Relaxed structures from a DFT study of HBr adsorbed on bare α-MoO3(010)

They can include metastable forms and reference structures, such as a clean host or a free molecule. Learned potentials proposed many of the starting structures, and made any amorphous part.

A slab (BrHMo18O54), relaxed in r2SCAN+rVV10 with the first 27 atoms held:
74
Lattice="11.0355 0 0 0 11.7096 0 0 0 23" pbc="T T F"
O 2.753 3.767 5
O 6.432 3.767 5
O 10.111 3.767 5
O 2.753 7.671 5
O 6.432 7.671 5
O 10.111 7.671 5
O 2.753 11.574 5
O 6.432 11.574 5
O 10.111 11.574 5
Mo 2.754 3.602 6.657
Mo 6.432 3.602 6.657
Mo 10.111 3.602 6.657
Mo 2.754 7.505 6.657
Mo 6.432 7.505 6.657
Mo 10.111 7.505 6.657
Mo 2.754 11.409 6.657
Mo 6.432 11.409 6.657
Mo 10.111 11.409 6.657
O 2.754 1.868 6.876
O 6.432 1.868 6.876
O 10.111 1.868 6.876
O 2.754 5.771 6.876
O 6.432 5.771 6.876
O 10.111 5.771 6.876
O 2.754 9.674 6.876
O 6.432 9.674 6.876
O 10.111 9.674 6.876
O 0.913 0 7.198
O 8.273 -0.001 7.2
O 0.912 3.895 7.199
O 4.592 3.9 7.19
O 8.274 3.896 7.195
O 0.915 7.803 7.191
O 4.593 7.803 7.193
O 8.271 7.805 7.19
O 4.594 11.707 7.189
O 2.754 3.897 9.026
O 6.428 3.898 9.016
O 2.756 7.798 9.028
O 6.431 7.8 9.028
O 10.11 7.799 9.024
O 2.758 11.705 9.017
O 6.433 11.705 9.023
O 10.11 11.707 9.044
O 10.11 3.894 9.063
O 4.594 2.026 9.338
O 0.913 5.93 9.323
O 4.593 5.93 9.342
O 8.273 5.934 9.318
O 0.915 9.827 9.321
O 4.594 9.833 9.339
O 8.271 9.83 9.334
O 0.918 2.026 9.39
O 8.268 2.026 9.375
Mo 0.921 0.284 9.569
Mo 4.594 0.292 9.561
Mo 8.27 0.289 9.569
Mo 0.918 4.199 9.577
Mo 4.592 4.195 9.562
Mo 8.262 4.203 9.57
Mo 0.914 8.095 9.558
Mo 4.593 8.098 9.565
Mo 8.272 8.096 9.56
O 0.963 0.065 11.218
O 4.594 0.129 11.219
O 8.243 0.095 11.227
O 4.597 4.028 11.22
O 0.963 4.08 11.238
O 8.194 4.08 11.228
O 0.912 7.938 11.217
O 4.594 7.937 11.223
O 8.274 7.932 11.219
Br 10.242 2.208 13.084
H 9.226 1.238 13.296

A slab (BrHMo18O54), relaxed in r2SCAN+rVV10 with the first 27 atoms held:
74
Lattice="11.0355 0 0 0 11.7096 0 0 0 23" pbc="T T F"
O 2.753 3.767 5
O 6.432 3.767 5
O 10.111 3.767 5
O 2.753 7.671 5
O 6.432 7.671 5
O 10.111 7.671 5
O 2.753 11.574 5
O 6.432 11.574 5
O 10.111 11.574 5
Mo 2.754 3.602 6.657
Mo 6.432 3.602 6.657
Mo 10.111 3.602 6.657
Mo 2.754 7.505 6.657
Mo 6.432 7.505 6.657
Mo 10.111 7.505 6.657
Mo 2.754 11.409 6.657
Mo 6.432 11.409 6.657
Mo 10.111 11.409 6.657
O 2.754 1.868 6.876
O 6.432 1.868 6.876
O 10.111 1.868 6.876
O 2.754 5.771 6.876
O 6.432 5.771 6.876
O 10.111 5.771 6.876
O 2.754 9.674 6.876
O 6.432 9.674 6.876
O 10.111 9.674 6.876
O 0.917 -0.001 7.2
O 4.591 0 7.198
O 0.917 3.896 7.196
O 4.591 3.895 7.198
O 8.271 3.9 7.19
O 0.914 7.805 7.191
O 4.593 7.803 7.19
O 8.272 7.803 7.193
O 8.273 11.706 7.189
O 6.433 3.897 9.026
O 10.108 3.898 9.016
O 2.753 7.8 9.025
O 6.434 7.799 9.027
O 10.11 7.801 9.028
O 2.753 11.707 9.045
O 6.436 11.705 9.017
O 10.111 11.705 9.023
O 2.754 3.895 9.064
O 8.273 2.027 9.337
O 0.916 5.935 9.32
O 4.591 5.931 9.322
O 8.271 5.932 9.342
O 0.914 9.831 9.334
O 4.593 9.827 9.321
O 8.272 9.834 9.339
O 0.91 2.026 9.375
O 4.597 2.026 9.391
Mo 0.913 0.289 9.569
Mo 4.6 0.285 9.57
Mo 8.272 0.293 9.56
Mo 0.906 4.204 9.571
Mo 4.597 4.2 9.578
Mo 8.271 4.196 9.561
Mo 0.915 8.097 9.561
Mo 4.593 8.095 9.558
Mo 8.271 8.099 9.564
O 0.886 0.094 11.227
O 4.64 0.066 11.22
O 8.273 0.13 11.219
O 8.275 4.029 11.219
O 0.838 4.079 11.229
O 4.643 4.082 11.239
O 0.917 7.934 11.219
O 4.59 7.939 11.217
O 8.272 7.938 11.223
Br 2.881 2.199 13.098
H 1.882 1.2 13.248

A slab (BrHMo18O54), relaxed in r2SCAN+rVV10 with the first 27 atoms held:
74
Lattice="11.0355 0 0 0 11.7096 0 0 0 23" pbc="T T F"
O 2.753 3.767 5
O 6.432 3.767 5
O 10.111 3.767 5
O 2.753 7.671 5
O 6.432 7.671 5
O 10.111 7.671 5
O 2.753 11.574 5
O 6.432 11.574 5
O 10.111 11.574 5
Mo 2.754 3.602 6.657
Mo 6.432 3.602 6.657
Mo 10.111 3.602 6.657
Mo 2.754 7.505 6.657
Mo 6.432 7.505 6.657
Mo 10.111 7.505 6.657
Mo 2.754 11.409 6.657
Mo 6.432 11.409 6.657
Mo 10.111 11.409 6.657
O 2.754 1.868 6.876
O 6.432 1.868 6.876
O 10.111 1.868 6.876
O 2.754 5.771 6.876
O 6.432 5.771 6.876
O 10.111 5.771 6.876
O 2.754 9.674 6.876
O 6.432 9.674 6.876
O 10.111 9.674 6.876
O 0.914 3.9 7.192
O 4.593 3.902 7.19
O 8.272 3.9 7.192
O 0.917 7.805 7.198
O 4.591 7.806 7.199
O 8.271 7.803 7.188
O 0.917 11.703 7.2
O 4.591 11.702 7.194
O 8.273 11.707 7.191
O 2.753 3.896 9.023
O 6.434 3.895 9.027
O 10.11 3.895 9.027
O 2.754 7.803 9.049
O 6.433 7.802 9.021
O 10.106 7.802 9.013
O 6.435 11.704 9.023
O 10.112 11.703 9.027
O 2.754 11.701 9.058
O 0.916 2.024 9.326
O 4.59 2.03 9.311
O 8.273 2.026 9.342
O 0.914 5.925 9.328
O 4.594 5.925 9.333
O 8.271 5.93 9.339
O 8.272 9.834 9.338
O 0.911 9.833 9.381
O 4.596 9.835 9.385
Mo 0.913 0.293 9.573
Mo 4.6 0.3 9.573
Mo 8.273 0.291 9.564
Mo 0.915 4.193 9.558
Mo 4.593 4.191 9.559
Mo 8.271 4.195 9.564
Mo 0.907 8.092 9.569
Mo 4.596 8.095 9.573
Mo 8.271 8.099 9.559
O 8.275 0.126 11.222
O 0.876 0.166 11.237
O 4.65 0.192 11.232
O 0.917 4.029 11.216
O 4.59 4.024 11.217
O 8.272 4.033 11.222
O 0.853 7.886 11.22
O 4.632 7.891 11.227
O 8.274 7.934 11.217
Br 2.862 9.78 13.124
H 1.86 10.783 13.215
